Relaxed structures from a DFT study of the gas-phase protolysis AlF3 + HI → AlF2I + HF

They can include metastable forms and fragments. Learned potentials proposed many of the starting structures.

The reactants' complex (1 Al, 3 F, 1 H and 1 I atoms, singlet), relaxed in ωB97X-D3(BJ):
6
pbc="F F F"
Al 0.842 -0.233 -0.052
F 1.254 0.975 0.996
F 1.051 -1.803 0.42
F 0.87 0.126 -1.663
I -1.881 -0.297 0.368
H -2.136 1.232 -0.069
